Relaxed structures from a DFT study of gaseous FeO(OH); name: hydroxooxoiron

They can include metastable forms and fragments. An ion may have rearranged or come apart. Learned potentials proposed many of the starting structures.

The neutral form of FeO(OH) (1 Fe, 1 H and 2 O atoms, sextet), relaxed in ωB97X-D3(BJ):
4
pbc="F F F"
Fe 0.516 -0.211 -0.385
O 1.781 -0.711 -1.295
O -0.682 0.515 0.752
H -1.614 0.406 0.928

The cation of FeO(OH) (1 Fe, 1 H and 2 O atoms, charge +1, quintet), relaxed in ωB97X-D3(BJ):
4
pbc="F F F"
Fe 0.914 -0.424 -0.216
O 1.183 1.109 -0.241
O -0.71 -0.68 0.144
H -1.388 -0.005 0.313

The anion of FeO(OH) (1 Fe, 1 H and 2 O atoms, charge -1, quintet), relaxed in ωB97X-D3(BJ):
4
pbc="F F F"
Fe 0.574 -0.125 -0.337
O 1.738 -0.789 -1.345
O -0.723 0.661 0.821
H -1.589 0.254 0.862
